Relaxed structures from a DFT study of the gas-phase reaction Mo(MeCp)(CO)2(NO) + SiH(NH2)3 → MoH(CO)2(NO) + Si(NH2)3(cyclo[C(CH3)CHCHCHCH]); second reactant: a molecular model of a hydride on nitride, surface modeled: silicon nitride

They can include metastable forms and fragments. Learned potentials proposed many of the starting structures.

A free molecule (8 C, 7 H, 1 Mo, 1 N and 3 O atoms, singlet), relaxed in ωB97X-D3(BJ):
20
pbc="F F F"
Mo 0.425 -0.952 -0.224
C -2.062 1.403 0.288
H -2.646 0.72 0.921
H -2.423 1.308 -0.747
H -2.262 2.433 0.622
C -0.591 1.108 0.382
C 0.093 0.598 1.522
H -0.374 0.315 2.466
C 1.49 0.548 1.225
H 2.276 0.208 1.9
C 1.674 1.016 -0.102
H 2.627 1.122 -0.619
C 0.385 1.361 -0.627
H 0.184 1.783 -1.612
C -1.326 -1.604 -0.917
O -2.355 -1.947 -1.286
C 1.295 -1.521 -1.924
O 1.823 -1.828 -2.894
N 0.766 -2.534 0.543
O 1.001 -3.538 1.084

A free molecule (6 C, 13 H, 3 N and 1 Si atoms, singlet), relaxed in ωB97X-D3(BJ):
23
pbc="F F F"
C 0.463 -0.612 1.946
H 0.789 0.343 2.384
H 1.358 -1.235 1.787
H -0.188 -1.126 2.67
C -0.28 -0.382 0.623
Si 0.888 0.573 -0.564
N 1.119 2.124 0.146
H 0.335 2.716 0.367
H 1.93 2.663 -0.115
N 2.478 -0.064 -0.656
H 2.684 -0.793 -1.32
H 3.103 -0.071 0.134
N 0.218 0.475 -2.138
H 0.413 1.19 -2.821
H -0.707 0.088 -2.249
C -1.53 0.434 0.697
H -1.599 1.394 1.215
C -2.525 -0.192 0.018
H -3.539 0.186 -0.135
C -2.021 -1.468 -0.486
H -2.601 -2.185 -1.072
C -0.723 -1.606 -0.107
H -0.066 -2.451 -0.324

The reactants' complex (8 C, 14 H, 1 Mo, 4 N, 3 O and 1 Si atoms, singlet), relaxed in ωB97X-D3(BJ):
31
pbc="F F F"
Mo -0.928 -0.515 -1.327
C -2.856 0.486 1.299
H -3.63 -0.266 1.088
H -3.338 1.342 1.8
H -2.131 0.048 2.001
C -2.174 0.934 0.037
C -0.849 1.463 -0.056
H -0.148 1.559 0.772
C -0.603 1.819 -1.41
H 0.324 2.246 -1.794
C -1.763 1.512 -2.171
H -1.9 1.688 -3.238
C -2.735 0.958 -1.273
H -3.745 0.644 -1.535
C -1.814 -1.739 -2.629
O -2.362 -2.432 -3.36
C 0.829 -0.834 -2.221
O 1.849 -0.984 -2.721
N -0.644 -1.83 -0.158
O -0.485 -2.632 0.681
N 2.873 -1.518 0.384
H 3.277 -1.553 -0.537
H 2.915 -2.402 0.865
Si 2.537 -0.042 1.181
H 2.261 0.92 0.076
N 3.716 0.791 2.121
H 4.379 1.395 1.661
H 4.122 0.359 2.938
N 1.287 -0.408 2.286
H 1.111 0.141 3.109
H 0.623 -1.149 2.13
